Relaxed structures: Cmcm VB(010) on P-62m TaN(11-20)

3 cells of VB(010) on 1 of TaN(11-20), with [001] along [0001]; the film is strained by −1.1% and −1.7% in the plane and +0.5% along its normal. The learned potential PET-MAD placed the film on the substrate, for up to three pairs of terminations. DFT then relaxed up to 6 Å on each side of the interface, with the rest of the substrate held and the rest of the film rigid, and the same atoms of each slab alone.

The interface (18 B, 15 N, 15 Ta and 18 V atoms), relaxed in r2SCAN+rVV10:
66
Lattice="2.905 0 0 0 8.9941 0 0 0 38.4" pbc="T T F"
Ta 0.001 0.013 7.536
N 0.002 4.512 7.791
Ta 1.455 2.999 7.89
Ta 1.452 6.022 7.883
N 0.003 1.608 8.731
N 0 7.407 8.726
Ta 0 4.498 10.167
Ta 1.455 1.494 10.33
Ta 1.454 7.506 10.329
N 0.001 0.003 10.892
N 0.001 2.785 11.277
N 0.002 6.211 11.273
Ta 0 0 12.89
Ta 1.452 2.998 12.89
Ta 1.452 5.996 12.89
N 0 4.497 13.447
N 0 1.766 13.91
N 0 7.228 13.91
Ta 1.452 1.5 15.491
Ta 0 4.495 15.479
Ta 1.452 7.49 15.491
N 0 8.991 16.04
N 0 2.742 16.491
N 0 6.247 16.491
Ta 1.452 2.977 18.082
Ta 1.452 6.009 18.082
Ta 2.905 8.99 18.096
N 2.905 4.493 18.842
N 2.905 1.766 19.043
N 2.905 7.22 19.042
V 1.452 1.536 20.494
V 1.452 4.492 20.504
V 1.452 7.447 20.494
B 2.904 3.014 21.347
B 2.904 5.969 21.347
B 2.904 8.988 21.298
B 1.452 8.988 22.23
B 1.452 3.004 22.26
B 1.452 5.979 22.26
V 2.904 1.491 22.949
V 2.904 7.491 22.949
V 2.904 4.491 22.979
V 1.452 2.991 24.606
V 1.452 5.991 24.606
V 1.452 8.988 24.599
B 2.904 1.493 25.286
B 2.904 4.491 25.286
B 2.904 7.489 25.286
B 1.452 1.493 26.29
B 1.452 4.491 26.29
B 1.452 7.489 26.29
V 0 2.992 26.968
V 0 5.99 26.968
V 0 8.988 26.968
V 1.453 1.493 28.599
V 1.453 4.491 28.599
V 1.453 7.489 28.599
B 2.903 2.992 29.298
B 2.903 5.99 29.298
B 2.903 8.988 29.298
B 1.451 2.989 30.297
B 1.451 5.987 30.297
B 1.451 8.985 30.297
V 2.903 1.493 30.891
V 2.903 4.491 30.891
V 2.903 7.489 30.891

The slab of P-62m TaN(11-20) alone (15 N and 15 Ta atoms), relaxed in r2SCAN+rVV10:
30
Lattice="2.905 0 0 0 8.9941 0 0 0 25.6" pbc="T T F"
Ta 0.001 0.013 7.081
N 0.002 4.512 7.336
Ta 1.455 2.999 7.435
Ta 1.452 6.022 7.427
N 0.003 1.608 8.275
N 0 7.407 8.271
Ta 0 4.498 9.712
Ta 1.455 1.494 9.874
Ta 1.454 7.506 9.874
N 0.001 0.003 10.437
N 0.001 2.785 10.821
N 0.002 6.211 10.818
Ta 0 0 12.435
Ta 1.452 2.998 12.435
Ta 1.452 5.996 12.435
N 0 4.497 12.992
N 0 1.766 13.455
N 0 7.228 13.455
Ta 1.452 1.505 15.033
Ta 0 4.497 15.04
Ta 1.452 7.489 15.033
N 0 0 15.579
N 0 2.733 16.032
N 0 6.261 16.032
Ta 0 0 17.642
Ta 1.453 2.961 17.695
Ta 1.452 6.033 17.695
N 0 4.497 18.151
N 0 1.739 18.525
N 0 7.256 18.525

The strained slab of Cmcm VB(010) alone (18 B and 18 V atoms), relaxed in r2SCAN+rVV10:
36
Lattice="2.905 0 0 0 8.9941 0 0 0 24" pbc="T T F"
V 1.45 1.483 6.846
V 1.45 4.481 6.846
V 1.45 7.479 6.846
B 2.903 2.982 7.476
B 2.903 5.98 7.476
B 2.903 8.978 7.476
B 1.45 2.982 8.47
B 1.45 5.98 8.47
B 1.45 8.978 8.47
V 2.903 1.483 9.165
V 2.903 4.481 9.165
V 2.903 7.479 9.165
V 1.45 2.982 10.82
V 1.45 5.98 10.82
V 1.45 8.978 10.82
B 2.903 1.483 11.499
B 2.903 4.481 11.499
B 2.903 7.479 11.499
B 1.45 1.483 12.503
B 1.45 4.481 12.503
B 1.45 7.479 12.503
V 2.903 2.983 13.181
V 2.903 5.981 13.181
V 2.903 8.979 13.181
V 1.451 1.483 14.812
V 1.451 4.481 14.812
V 1.451 7.479 14.812
B 2.902 2.982 15.511
B 2.902 5.98 15.511
B 2.902 8.978 15.511
B 1.45 2.979 16.51
B 1.45 5.977 16.51
B 1.45 8.975 16.51
V 2.902 1.483 17.105
V 2.902 4.481 17.105
V 2.902 7.479 17.105
